Relaxed point defects in BiAuO3 (Pnma)

Each is one defect in a periodic cell, named by the atoms that it adds and removes. Nearby atoms may have rearranged, and its site needn't be the most stable one. Unless it was free, the lattice is the bulk crystal's, which may come from another functional.

One interstitial Au atom (Au17Bi16O48, charge +4, atomic moments summing to 0.9 μB), loosely relaxed in r2SCAN+rVV10:
81
Lattice="0 0 -11.1802 7.4579 6.9348 -5.5901 7.4579 -6.9348 -5.5901" pbc="T T T"
O 14.001 0.219 -20.564
Au 11.342 -0.106 -19.675
O 10.75 1.604 -18.759
O 12.668 -0.435 -18.215
Bi 9.753 -1.705 -17.17
Bi 11.861 1.742 -16.768
Au 12.487 -2.123 -16.668
Au 7.53 3.474 -16.695
Au 7.279 -3.525 -16.62
Au 7.26 0.044 -16.612
O 10.311 -3.639 -15.92
O 10.318 0.16 -15.943
O 10.327 3.08 -15.857
O 8.165 5.191 -15.854
O 7.864 -1.74 -15.817
O 6.567 3.225 -15
O 14.13 0.289 -14.862
O 6.436 -3.843 -14.844
O 6.419 0.349 -14.833
O 12.004 -1.724 -14.717
Au 11.166 -3.452 -14.075
Au 11.166 -0.016 -14.099
Au 11.135 3.44 -14.068
Bi 8.069 -5.153 -13.916
Bi 8.07 1.662 -13.918
Bi 6.853 5.186 -13.922
Bi 6.645 -1.749 -13.681
O 10.545 1.705 -13.229
O 3.314 1.806 -13.182
O 8.288 3.821 -12.86
O 8.339 -3.142 -12.788
O 8.346 -0.371 -12.79
O 5.364 3.804 -12.786
O 4.682 -3.187 -12.329
O 4.688 -0.356 -12.317
O 11.95 -0.31 -12.306
O 6.938 -5.226 -11.915
O 6.971 1.719 -11.904
Bi 3.044 -1.791 -11.397
Bi 10.363 -1.741 -11.36
Bi 4.378 1.594 -11.17
Bi 11.771 1.703 -11.194
Au 0.063 -0.023 -11.088
Au 7.434 -3.485 -11.033
Au 7.448 -0.024 -11.032
Au 7.567 3.447 -11.034
O 2.836 0.335 -10.261
O 10.209 3.096 -10.189
O 8.118 5.194 -10.168
O 10.156 -3.752 -10.062
O 7.937 -1.756 -10.145
O 10.208 0.25 -10.07
O 11.937 -1.756 -9.456
O 6.503 -3.838 -9.306
O 4.246 -1.746 -9.317
O 6.5 0.334 -9.313
O 6.689 3.155 -9.273
Au 3.665 -0.002 -8.472
Au 11.184 3.394 -8.471
Bi 8.171 -5.171 -8.36
Bi 8.161 1.676 -8.351
Bi 6.556 -1.753 -8.229
Bi 6.927 5.203 -8.119
O 3.086 1.747 -7.635
O 0.797 -0.387 -7.264
O 8.539 3.737 -7.212
O 8.236 -3.123 -7.148
O 8.219 -0.359 -7.138
O 4.571 -3.187 -6.72
O 4.566 -0.299 -6.718
O 4.504 3.764 -6.696
O 6.861 -5.267 -6.355
O 6.853 1.784 -6.361
Bi 3.006 -1.751 -5.717
Bi 4.301 1.741 -5.597
Au 0.049 -0.023 -5.449
O 2.764 0.324 -4.586
O 4.225 -1.767 -3.726
Au 3.731 0.007 -2.874
Au 3.905 3.504 -2.948
O 1.072 -0.286 -1.6

One interstitial Au atom (Au17Bi16O48, charge +2, atomic moments summing to 0.9 μB), loosely relaxed in r2SCAN+rVV10:
81
Lattice="0 0 -11.1802 7.4579 6.9348 -5.5901 7.4579 -6.9348 -5.5901" pbc="T T T"
O 13.928 0.306 -20.745
Au 11.306 -0.023 -19.487
O 10.82 1.733 -18.605
O 12.169 -0.353 -17.716
Bi 10.477 -1.67 -16.828
Bi 11.979 1.734 -16.561
O 7.975 -1.736 -15.971
O 7.981 5.202 -15.966
O 10.112 -3.778 -15.681
O 10.296 0.341 -15.67
O 10.291 3.124 -15.672
O 6.474 -3.775 -15.15
O 6.502 0.331 -15.147
O 14.007 0.302 -15.148
O 6.507 3.137 -15.137
O 11.672 -1.769 -14.799
Bi 8.085 -5.204 -14.199
Bi 8.139 1.733 -14.201
Bi 6.765 -1.712 -13.991
Bi 6.766 5.182 -13.989
Au 10.996 -3.455 -13.91
Au 3.852 -3.448 -13.896
Au 11.191 -0.009 -13.919
O 3.026 1.73 -13.153
O 8.374 -3.131 -13.075
O 10.661 1.732 -13.051
O 8.34 -0.306 -13.043
O 8.339 3.773 -13.049
O 6.912 -5.2 -12.163
O 4.564 -0.297 -12.205
O 12.122 -0.341 -12.179
O 6.906 1.737 -12.151
O 4.551 3.761 -12.2
O 4.722 -3.119 -12.129
Au 7.486 -3.458 -11.309
Au 7.502 0.031 -11.288
Au 14.9 -0.002 -11.279
Au 7.507 3.443 -11.289
Bi 3.024 -1.803 -11.242
Bi 10.515 -1.698 -11.213
Bi 4.156 1.731 -11.185
Bi 11.958 1.732 -11.055
O 8.023 -1.727 -10.412
O 8.026 5.2 -10.413
O 10.224 -3.785 -10.117
O 2.656 0.306 -10.102
O 10.331 0.34 -10.019
O 10.325 3.124 -10.013
O 6.556 -3.768 -9.56
O 6.873 0.333 -9.422
O 6.896 3.144 -9.417
O 11.739 -1.76 -9.231
O 4.212 -1.702 -9.21
Au 5.483 1.738 -8.75
Bi 8.148 -5.205 -8.613
Bi 8.634 1.739 -8.453
Au 11.126 -3.463 -8.371
Bi 6.867 -1.796 -8.365
Bi 6.869 5.261 -8.361
Au 3.731 -3.462 -8.332
Au 3.535 -0.014 -8.323
O 0.923 -0.339 -7.477
O 8.378 -3.167 -7.436
O 8.51 -0.358 -7.357
O 2.961 1.735 -7.419
O 8.508 3.82 -7.353
O 6.888 -5.205 -6.574
O 4.667 -3.129 -6.595
O 4.547 -0.287 -6.623
O 6.988 1.734 -6.594
O 4.555 3.753 -6.62
Au 7.438 -3.471 -5.689
Au 0.027 -0.008 -5.717
Au 7.468 0.001 -5.686
Au 7.469 3.465 -5.68
Bi 3.055 -1.776 -5.624
Bi 4.37 1.733 -5.415
O 2.772 0.308 -4.53
O 4.287 -1.713 -3.643
Au 3.672 -0.01 -2.783
O 0.931 -0.309 -1.842

O in place of one Bi atom (Au16Bi15O49, charge -1), loosely relaxed in r2SCAN+rVV10:
80
Lattice="0 0 -11.1802 7.4579 6.9348 -5.5901 7.4579 -6.9348 -5.5901" pbc="T T T"
O 14.019 0.571 -20.599
O 10.674 1.737 -18.778
O 12.164 -0.291 -17.937
Bi 10.529 -1.722 -17.006
Bi 11.946 1.738 -16.784
Au 7.539 -3.512 -16.698
Au 7.468 -0.026 -16.628
Au 7.465 3.496 -16.63
O 10.319 -3.774 -15.939
O 10.267 0.288 -15.85
O 8.035 -1.778 -15.769
O 10.262 3.185 -15.847
O 8.032 5.248 -15.769
O 6.558 -4.033 -15.015
O 11.74 -1.741 -14.973
O 6.584 0.301 -14.867
O 14 0.343 -14.865
O 6.588 3.169 -14.865
O 7.187 -5.196 -14.435
Au 11.116 -3.479 -14.131
Au 11.175 -0.015 -14.1
Bi 8.129 1.733 -13.977
Bi 6.889 -1.746 -13.685
Bi 6.886 5.214 -13.685
O 3.304 1.737 -13.204
O 10.632 1.736 -13.219
O 8.36 -0.284 -12.798
O 8.357 3.752 -12.801
O 8.465 -2.977 -12.687
O 4.774 -0.362 -12.367
O 4.778 3.838 -12.372
O 4.709 -3.168 -12.35
O 12.066 -0.32 -12.338
O 6.94 1.733 -11.937
O 6.847 -5.201 -11.804
Bi 10.397 -1.774 -11.391
Bi 3.07 -1.743 -11.414
Bi 4.434 1.737 -11.204
Bi 11.78 1.737 -11.229
Au 0.081 0.05 -11.105
Au 7.475 -3.478 -11.025
Au 7.465 0.007 -11.028
Au 7.466 3.459 -11.03
O 2.866 0.31 -10.35
O 10.267 -3.782 -10.202
O 10.237 0.345 -10.211
O 10.235 3.126 -10.208
O 8.016 -1.719 -10.143
O 8.016 5.186 -10.143
O 4.282 -1.722 -9.382
O 11.775 -1.705 -9.389
O 6.546 -3.808 -9.271
O 6.545 0.325 -9.295
O 6.548 3.141 -9.295
Au 3.715 -3.447 -8.509
Au 3.658 0.016 -8.539
Au 11.209 0.008 -8.497
Bi 8.161 -5.203 -8.424
Bi 8.144 1.733 -8.334
Bi 6.736 -1.736 -8.17
Bi 6.733 5.205 -8.171
O 3.134 1.737 -7.651
O 8.423 -3.102 -7.254
O 8.361 -0.323 -7.21
O 8.353 3.79 -7.215
O 1.006 -0.491 -7.097
O 4.539 -0.316 -6.778
O 4.542 3.79 -6.782
O 4.613 -3.143 -6.75
O 6.996 -5.2 -6.454
O 6.938 1.734 -6.314
Bi 2.941 -1.691 -5.799
Bi 4.325 1.737 -5.678
Au 0.015 0.009 -5.436
O 2.814 0.317 -4.613
O 4.318 -1.758 -3.798
Au 3.751 -3.469 -2.906
Au 3.817 -0.019 -2.912
Au 3.815 3.492 -2.913
O 0.963 -0.367 -1.66

O in place of one Bi atom (Au16Bi15O49, charge -3), loosely relaxed in r2SCAN+rVV10:
80
Lattice="0 0 -11.1802 7.4579 6.9348 -5.5901 7.4579 -6.9348 -5.5901" pbc="T T T"
O 13.79 0.194 -20.789
O 10.673 1.727 -18.688
O 12.18 -0.322 -17.871
Bi 10.5 -1.77 -16.949
Au 7.453 -0.02 -16.665
Bi 11.99 1.724 -16.73
Au 7.48 3.497 -16.685
O 10.28 -3.796 -15.857
O 7.966 -1.8 -15.85
O 8.085 5.242 -15.863
O 10.285 0.282 -15.826
O 10.286 3.152 -15.789
O 6.088 -3.792 -15.468
O 14.009 0.317 -14.963
O 11.732 -1.777 -14.94
O 6.568 0.338 -14.918
O 6.597 3.239 -14.921
O 6.81 -4.034 -14.248
Au 11.127 -3.508 -14.067
Au 11.185 -0.037 -14.076
Au 3.757 -3.471 -13.985
Au 3.806 -0.033 -14.016
Bi 8.156 1.766 -14.019
Au 11.197 3.448 -14.041
Au 3.786 3.456 -14.017
Bi 6.835 5.427 -13.837
Bi 6.963 -1.859 -13.707
O 10.647 1.7 -13.201
O 3.263 1.709 -13.133
O 8.49 -0.224 -12.807
O 8.454 3.707 -12.822
O 8.623 -2.92 -12.622
O 12.098 -0.372 -12.336
O 4.721 -0.347 -12.267
O 4.689 3.795 -12.27
O 4.701 -3.15 -12.24
O 6.919 1.723 -11.997
O 6.912 -5.198 -11.866
Bi 10.439 -1.785 -11.341
Bi 3.065 -1.744 -11.335
Au 7.5 0.014 -11.088
Bi 11.854 1.648 -11.136
Bi 4.421 1.719 -11.126
Au 7.484 3.445 -11.11
Au 7.532 -3.483 -11.047
O 2.861 0.295 -10.251
O 10.293 -3.813 -10.162
O 8.053 -1.713 -10.17
O 8.046 5.167 -10.22
O 10.217 0.323 -10.117
O 10.273 3.111 -10.116
O 6.563 3.133 -9.35
O 6.537 -3.823 -9.334
O 4.285 -1.742 -9.314
O 11.753 -1.742 -9.275
O 6.547 0.303 -9.348
Bi 8.191 -5.243 -8.478
Au 3.675 -0.008 -8.455
Au 11.198 -0.011 -8.409
Bi 8.154 1.733 -8.391
Bi 6.794 -1.746 -8.223
Bi 6.786 5.21 -8.237
O 3.166 1.712 -7.563
O 8.53 -3.161 -7.356
O 8.358 -0.341 -7.25
O 8.378 3.787 -7.276
O 1.066 -0.476 -7.181
O 4.622 -3.19 -6.683
O 4.586 -0.349 -6.708
O 4.583 3.758 -6.731
O 6.893 -5.248 -6.578
O 6.944 1.738 -6.367
Au 7.423 -3.496 -5.697
Bi 2.989 -1.768 -5.736
Bi 4.372 1.709 -5.597
Au 0.064 -0.002 -5.519
O 2.841 0.293 -4.565
O 4.325 -1.762 -3.699
O 1.01 -0.335 -1.755
Au 0.012 -0.006 -0.016

O in place of one Bi atom (Au16Bi15O49, charge -2, atomic moments summing to 0.9 μB), loosely relaxed in r2SCAN+rVV10:
80
Lattice="0 0 -11.1802 7.4579 6.9348 -5.5901 7.4579 -6.9348 -5.5901" pbc="T T T"
O 13.831 0.182 -20.74
O 10.66 1.732 -18.773
O 12.187 -0.3 -17.959
Bi 10.489 -1.756 -16.979
Bi 11.964 1.723 -16.789
Au 7.521 -3.514 -16.732
Au 7.483 3.478 -16.655
Au 7.482 -0.006 -16.646
O 10.284 -3.79 -15.901
O 8.047 -1.76 -15.792
O 10.273 0.279 -15.846
O 10.269 3.179 -15.806
O 8.112 5.211 -15.831
O 6.412 -3.931 -15.111
O 11.719 -1.763 -14.957
O 6.595 0.326 -14.888
O 14.01 0.321 -14.879
O 6.588 3.197 -14.897
O 7.048 -4.658 -14.177
Au 11.114 -3.5 -14.103
Au 11.174 -0.027 -14.095
Bi 8.16 1.846 -13.984
Bi 6.813 5.435 -13.775
Bi 6.887 -1.638 -13.699
O 3.276 1.699 -13.183
O 10.665 1.719 -13.205
O 8.369 -0.226 -12.811
O 8.477 3.737 -12.766
O 8.49 -2.916 -12.659
O 4.805 -0.369 -12.379
O 4.704 -3.194 -12.323
O 12.073 -0.345 -12.34
O 4.68 3.794 -12.316
O 6.915 1.76 -11.957
O 6.855 -5.194 -11.777
Bi 3.061 -1.756 -11.384
Bi 10.395 -1.807 -11.377
Bi 4.429 1.736 -11.186
Bi 11.84 1.654 -11.201
Au 0.048 -0.032 -11.149
Au 7.484 3.471 -11.059
Au 7.478 -3.455 -11.022
Au 7.468 0.037 -11.041
O 2.88 0.279 -10.324
O 10.258 -3.807 -10.197
O 8.022 -1.695 -10.15
O 10.226 0.342 -10.21
O 10.264 3.127 -10.2
O 8.059 5.186 -10.17
O 4.308 -1.737 -9.356
O 6.535 -3.806 -9.28
O 11.715 -1.742 -9.347
O 6.536 0.326 -9.304
O 6.539 3.163 -9.321
Au 3.753 -3.467 -8.484
Au 3.685 -0.001 -8.514
Au 11.182 -0.003 -8.486
Bi 8.174 -5.218 -8.421
Bi 8.137 1.744 -8.365
Bi 6.761 -1.745 -8.166
Bi 6.781 5.218 -8.184
O 3.148 1.712 -7.619
O 8.474 -3.121 -7.298
O 8.375 -0.314 -7.226
O 8.39 3.78 -7.236
O 0.992 -0.435 -7.143
O 4.584 -0.33 -6.762
O 4.548 3.766 -6.758
O 4.651 -3.167 -6.72
O 6.959 -5.245 -6.47
O 6.922 1.734 -6.351
Bi 2.963 -1.767 -5.796
Bi 4.335 1.702 -5.652
Au 0.043 0.011 -5.444
O 2.805 0.299 -4.606
O 4.319 -1.766 -3.793
Au 3.756 -3.477 -2.889
Au 3.806 -0.038 -2.904
Au 3.772 3.459 -2.886
O 1.032 -0.352 -1.707

O in place of one Au atom (Au15Bi16O49, charge +1, atomic moments summing to 1.7 μB), loosely relaxed in r2SCAN+rVV10:
80
Lattice="0 0 -11.1802 7.4579 6.9348 -5.5901 7.4579 -6.9348 -5.5901" pbc="T T T"
O 14.546 -0.072 -22.01
O 13.899 0.256 -20.988
O 10.657 1.737 -18.881
O 12.111 -0.291 -17.985
Bi 10.525 -1.704 -17.004
Bi 11.803 1.797 -16.897
Au 7.458 -3.433 -16.685
Au 7.483 -0.056 -16.611
Au 7.544 3.317 -16.483
O 10.333 0.372 -15.893
O 10.266 3.191 -15.88
O 10.283 -3.792 -15.849
O 8.065 -1.758 -15.696
O 8.238 4.914 -15.558
O 11.816 -1.715 -15.015
O 6.542 -3.847 -14.944
O 6.559 0.247 -14.87
O 14.105 0.258 -14.801
O 6.491 2.99 -14.804
Au 11.261 0.02 -14.155
Bi 8.238 -5.124 -13.913
Bi 6.707 -1.78 -13.794
Bi 8.095 1.634 -13.846
Bi 6.835 5.021 -13.771
O 10.708 1.757 -13.275
O 3.201 1.801 -13.245
O 8.399 -3.175 -12.84
O 8.291 -0.402 -12.773
O 8.298 3.771 -12.723
O 4.271 -2.999 -12.355
O 12.153 -0.316 -12.403
O 4.704 3.809 -12.373
O 4.33 -0.356 -12.311
O 6.947 -5.199 -11.931
O 6.892 1.719 -11.848
Bi 2.653 -1.653 -11.387
Bi 10.515 -1.701 -11.432
Bi 4.325 1.736 -11.261
Bi 11.936 1.785 -11.326
Au 7.507 -3.476 -11.055
Au 7.443 -0.028 -11.005
Au 7.452 3.47 -10.936
O 10.313 3.17 -10.379
O 10.289 -3.737 -10.27
O 10.322 0.323 -10.317
O 8.039 -1.745 -10.163
O 2.642 0.284 -10.229
O 8.081 5.207 -10.152
O 4.239 -1.691 -9.419
O 11.79 -1.71 -9.44
O 6.615 -3.812 -9.32
O 6.579 0.341 -9.254
O 6.65 3.238 -9.121
Au 3.721 -3.412 -8.566
Au 11.212 0.005 -8.57
Au 11.083 3.516 -8.585
Au 11.211 -3.414 -8.538
Au 3.685 0.006 -8.545
Au 3.787 3.504 -8.54
Bi 8.124 1.68 -8.286
Bi 8.095 -5.163 -8.235
Bi 6.752 -1.746 -8.159
Bi 6.967 5.277 -7.969
O 3.158 1.773 -7.666
O 0.819 -0.294 -7.255
O 8.422 -3.051 -7.215
O 8.395 -0.353 -7.184
O 8.611 3.731 -6.92
O 4.635 -3.07 -6.827
O 4.667 -0.261 -6.832
O 4.687 3.804 -6.783
O 6.802 -5.007 -6.521
O 6.924 1.673 -6.323
Bi 3.004 -1.7 -5.85
Bi 4.412 1.763 -5.642
Au 0.01 -0.01 -5.434
O 2.844 0.373 -4.752
O 4.214 -1.697 -3.836
Au 3.65 0.034 -2.963
O 1.385 -0.591 -1.658

O in place of one Au atom (Au15Bi16O49, charge -1), loosely relaxed in r2SCAN+rVV10:
80
Lattice="0 0 -11.1802 7.4579 6.9348 -5.5901 7.4579 -6.9348 -5.5901" pbc="T T T"
O 14.046 0.494 -21.015
Au 11.193 -3.443 -19.507
Au 11.174 0.015 -19.518
Au 11.158 3.482 -19.529
O 10.623 1.747 -18.644
O 12.079 -0.298 -17.77
Au 14.88 0.011 -16.871
Bi 10.524 -1.711 -16.805
Au 7.485 3.379 -16.765
O 7.357 -6.399 -16.667
Bi 11.892 1.807 -16.637
O 8.007 -1.744 -15.917
O 8.113 5.03 -15.859
O 10.271 0.335 -15.68
O 10.269 3.146 -15.693
O 10.275 -3.781 -15.64
O 6.559 0.292 -15.07
O 14.011 0.358 -15.1
O 6.55 -3.754 -14.983
O 6.49 3.055 -15.048
O 11.742 -1.71 -14.819
Bi 8.241 -5.142 -14.158
Bi 8.132 1.709 -14.091
Bi 6.881 5.178 -14.09
Bi 6.774 -1.728 -13.894
Au 3.752 0.024 -13.937
Au 11.18 0.012 -13.934
Au 11.156 3.481 -13.934
O 10.607 1.742 -13.057
O 3.184 1.756 -13.056
O 8.425 -3.138 -12.973
O 8.279 3.817 -12.981
O 8.374 -0.318 -12.938
O 6.903 -5.178 -12.158
O 4.602 -3.123 -12.201
O 4.614 -0.287 -12.171
O 12.061 -0.301 -12.169
O 4.645 3.793 -12.164
O 6.897 1.736 -12.065
Au 7.448 -3.462 -11.243
Bi 2.858 -1.676 -11.224
Bi 10.5 -1.742 -11.237
Au 7.443 -0.002 -11.195
Au 7.417 3.499 -11.201
Bi 4.427 1.724 -11.031
Bi 11.812 1.72 -11.033
O 7.976 5.234 -10.362
O 7.991 -1.743 -10.321
O 10.282 -3.793 -10.073
O 2.794 0.348 -10.062
O 10.232 0.323 -10.08
O 10.211 3.176 -10.093
O 6.473 -3.772 -9.54
O 6.513 0.317 -9.458
O 6.597 3.186 -9.41
O 4.217 -1.723 -9.226
O 11.704 -1.714 -9.233
Bi 8.291 -5.329 -8.605
Bi 8.127 1.731 -8.512
Bi 6.754 -1.805 -8.333
Au 3.725 0.006 -8.325
Au 3.77 3.492 -8.327
Bi 6.951 5.334 -8.191
O 0.873 -0.278 -7.459
O 3.202 1.756 -7.452
O 8.286 -3.25 -7.371
O 8.373 -0.376 -7.392
O 8.441 3.762 -7.294
O 4.625 -3.145 -6.598
O 4.638 -0.323 -6.577
O 4.656 3.803 -6.561
O 6.881 1.688 -6.541
O 6.859 -5.278 -6.328
Au 7.456 -0.036 -5.651
Au 7.43 -3.495 -5.585
Bi 3.038 -1.72 -5.631
Bi 4.455 1.748 -5.442
O 2.815 0.364 -4.506
O 4.27 -1.723 -3.651
O 1.153 -0.346 -2.082

O in place of one Au atom (Au15Bi16O49, charge -3), loosely relaxed in r2SCAN+rVV10:
80
Lattice="0 0 -11.1802 7.4579 6.9348 -5.5901 7.4579 -6.9348 -5.5901" pbc="T T T"
O 14.061 0.528 -21.488
O 13.715 0.427 -20.033
O 10.636 1.726 -18.71
O 12.066 -0.322 -17.792
Bi 10.505 -1.723 -16.893
Au 7.469 -0.017 -16.774
Bi 11.891 1.803 -16.72
Au 7.475 3.38 -16.652
O 8.064 -1.732 -15.885
O 10.267 3.117 -15.768
O 10.261 -3.803 -15.736
O 10.238 0.315 -15.748
O 8.104 5.018 -15.709
O 6.517 -3.75 -15.169
O 6.576 0.267 -15.013
O 14.004 0.32 -15.026
O 11.752 -1.75 -14.92
O 6.521 3.004 -14.936
Bi 8.088 -5.26 -14.232
Au 11.23 -0.005 -14.049
Bi 8.193 1.674 -14.038
Bi 6.767 -1.791 -13.919
Bi 6.908 5.12 -13.882
O 10.706 1.72 -13.17
O 8.366 -3.211 -13.05
O 3.184 1.743 -13.116
O 8.389 -0.365 -12.935
O 8.439 3.724 -12.841
O 4.631 -3.152 -12.256
O 12.22 -0.328 -12.336
O 4.54 -0.316 -12.217
O 4.653 3.753 -12.237
O 6.938 -5.222 -12.071
O 6.919 1.71 -12.032
Bi 2.761 -1.653 -11.288
Bi 10.566 -1.721 -11.299
Au 7.506 -3.487 -11.244
Au 7.486 -0.025 -11.187
Bi 12.212 1.644 -11.182
Au 7.476 6.912 -11.183
Bi 4.387 1.71 -11.104
Au 7.463 3.442 -11.113
O 8.069 -1.752 -10.344
O 8.016 5.188 -10.268
O 10.309 -3.753 -10.174
O 10.395 0.278 -10.192
O 2.722 0.348 -10.129
O 10.21 3.19 -10.123
O 6.549 -3.763 -9.53
O 6.582 0.302 -9.446
O 11.785 -1.75 -9.283
O 4.208 -1.706 -9.31
O 6.569 3.146 -9.349
Bi 8.153 1.758 -8.452
Bi 8.128 -5.289 -8.412
Au 3.728 -3.455 -8.437
Au 3.697 0.012 -8.404
Au 11.19 -0.028 -8.396
Au 3.747 3.472 -8.414
Au 11.173 3.469 -8.411
Bi 6.785 -1.772 -8.344
Bi 6.915 5.331 -8.096
O 3.168 1.753 -7.518
O 8.468 -3.031 -7.413
O 0.989 -0.364 -7.328
O 8.366 -0.303 -7.347
O 8.429 3.754 -7.194
O 6.759 -4.939 -6.764
O 4.637 -3.076 -6.696
O 4.658 -0.293 -6.687
O 4.684 3.778 -6.672
O 6.888 1.706 -6.474
Au 7.459 -3.385 -5.727
Bi 3.015 -1.811 -5.705
Bi 4.423 1.707 -5.529
O 2.848 0.322 -4.6
O 4.284 -1.735 -3.695
Au 3.722 0.005 -2.826
Au 3.752 3.464 -2.82
O 1.093 -0.369 -1.886

O in place of one Au atom (Au15Bi16O49, charge -2, atomic moments summing to 0.9 μB), loosely relaxed in r2SCAN+rVV10:
80
Lattice="0 0 -11.1802 7.4579 6.9348 -5.5901 7.4579 -6.9348 -5.5901" pbc="T T T"
O 13.814 0.431 -21.386
O 13.744 0.449 -19.997
O 10.648 1.729 -18.777
O 12.039 -0.32 -17.852
Bi 10.485 -1.716 -16.936
Bi 11.853 1.815 -16.765
Au 7.464 -0.03 -16.726
Au 7.473 3.384 -16.621
O 10.272 -3.797 -15.761
O 8.056 -1.744 -15.838
O 10.238 0.319 -15.793
O 10.244 3.124 -15.803
O 8.076 5.055 -15.713
O 6.555 -3.794 -15.083
O 11.765 -1.733 -14.957
O 6.564 0.258 -14.965
O 14.025 0.312 -14.983
O 6.527 3.014 -14.893
Bi 8.185 -5.193 -14.11
Au 11.229 0.001 -14.093
Bi 8.169 1.644 -13.999
Bi 6.755 -1.797 -13.878
Bi 6.913 5.06 -13.837
O 3.203 1.748 -13.165
O 10.707 1.729 -13.207
O 8.406 -3.215 -12.98
O 8.369 -0.38 -12.881
O 8.412 3.727 -12.816
O 12.188 -0.304 -12.373
O 4.592 -3.149 -12.314
O 4.545 -0.309 -12.269
O 4.654 3.767 -12.287
O 6.981 -5.22 -12.032
O 6.929 1.706 -11.985
Bi 2.711 -1.615 -11.358
Bi 10.566 -1.725 -11.348
Bi 12.061 1.712 -11.267
Au 7.522 -3.488 -11.182
Bi 4.392 1.718 -11.152
Au 7.479 -0.029 -11.131
Au 7.473 3.441 -11.064
O 8.066 -1.75 -10.286
O 10.404 0.312 -10.258
O 10.346 3.135 -10.254
O 10.31 -3.763 -10.218
O 2.738 0.349 -10.181
O 8.041 5.184 -10.239
O 6.556 -3.764 -9.482
O 6.576 0.306 -9.393
O 4.227 -1.709 -9.349
O 11.776 -1.743 -9.329
O 6.578 3.154 -9.308
Au 3.72 -3.445 -8.491
Au 3.714 0.005 -8.46
Au 11.188 -0.016 -8.458
Au 3.776 3.487 -8.457
Bi 8.129 -5.283 -8.355
Bi 8.13 1.738 -8.399
Bi 6.773 -1.788 -8.291
Bi 6.915 5.339 -8.054
O 3.197 1.758 -7.569
O 8.452 -3.049 -7.348
O 0.982 -0.348 -7.297
O 8.374 -0.309 -7.29
O 8.426 3.749 -7.158
O 4.65 -3.094 -6.756
O 6.776 -4.988 -6.677
O 4.656 -0.31 -6.73
O 4.695 3.797 -6.702
O 6.896 1.697 -6.43
Bi 3.039 -1.765 -5.756
Au 7.458 -3.419 -5.66
Au 0.034 -0.024 -5.551
Bi 4.419 1.72 -5.571
O 2.857 0.322 -4.648
O 4.303 -1.733 -3.743
Au 3.739 -3.478 -2.89
Au 3.736 0.009 -2.875
Au 3.749 3.472 -2.865
O 1.117 -0.371 -1.818

Bi in place of one O atom (Au16Bi17O47, charge +1), loosely relaxed in r2SCAN+rVV10:
80
Lattice="0 0 -11.1802 7.4579 6.9348 -5.5901 7.4579 -6.9348 -5.5901" pbc="T T T"
O 13.978 0.325 -20.713
Au 11.174 -0.057 -19.499
Au 11.169 3.449 -19.546
Au 11.076 -3.527 -19.446
O 10.616 1.705 -18.675
O 12.054 -0.375 -17.743
Au 14.707 -0.023 -16.863
Au 7.691 3.527 -16.914
Bi 10.587 -1.837 -16.628
Bi 11.832 1.704 -16.65
O 8.004 -1.774 -16.019
O 8.115 5.276 -15.996
O 10.203 0.347 -15.601
O 10.248 3.098 -15.648
O 10.341 -3.865 -15.445
O 6.479 -3.79 -15.165
O 6.742 0.381 -15.159
O 13.856 0.299 -15.093
O 6.82 3.185 -15.129
O 11.844 -1.624 -14.855
Bi 8.064 -5.121 -14.347
Bi 8.447 1.701 -14.075
Bi 6.767 -1.704 -13.993
Bi 6.875 5.234 -13.978
Au 11.245 0.021 -13.924
O 8.243 -3.192 -13.049
O 8.425 -0.393 -13.035
O 3.029 1.689 -12.982
O 10.655 1.738 -12.976
O 8.461 3.854 -12.951
O 4.698 -3.188 -12.258
O 4.734 -0.312 -12.302
O 6.733 -5.214 -12.168
O 12.163 -0.374 -12.173
O 6.984 1.711 -12.207
O 4.609 3.718 -12.171
Au 7.305 -3.475 -11.297
Au 7.462 -0.028 -11.316
Au 7.402 3.449 -11.293
Bi 3.202 -1.717 -11.177
Bi 10.601 -1.743 -11.231
Bi 11.885 1.701 -11.028
Bi 4.434 1.703 -10.921
O 7.948 -1.771 -10.42
O 7.862 5.188 -10.402
O 2.877 0.278 -10.13
O 10.306 0.288 -10.1
O 10.202 3.117 -10.113
O 10.133 -3.858 -10.021
O 6.513 0.313 -9.598
O 6.46 3.096 -9.564
O 6.446 -3.785 -9.537
O 4.404 -1.87 -9.337
O 11.703 -1.815 -9.174
Bi 8.181 1.719 -8.671
Bi 8.045 -5.239 -8.531
Bi 6.702 -1.728 -8.457
Au 3.795 -3.486 -8.364
Bi 6.667 5.156 -8.409
Au 3.682 0.225 -8.262
Au 3.793 3.219 -8.014
O 8.422 3.751 -7.553
O 8.312 -3.154 -7.471
O 8.388 -0.286 -7.534
O 0.891 -0.251 -7.361
O 6.796 -5.208 -6.568
O 4.653 -3.044 -6.588
O 6.992 1.76 -6.468
O 4.226 0.293 -6.263
O 4.766 3.608 -6.248
Bi 2.364 1.524 -6.038
Au 7.444 -6.923 -5.703
Au 7.407 -3.464 -5.74
Au 7.604 -0.023 -5.74
Bi 2.957 -1.881 -5.646
Bi 5.229 1.912 -4.847
O 2.34 0.181 -4.289
O 4.192 -1.72 -3.662
Au 3.593 -0.017 -2.726
O 0.838 -0.327 -1.858
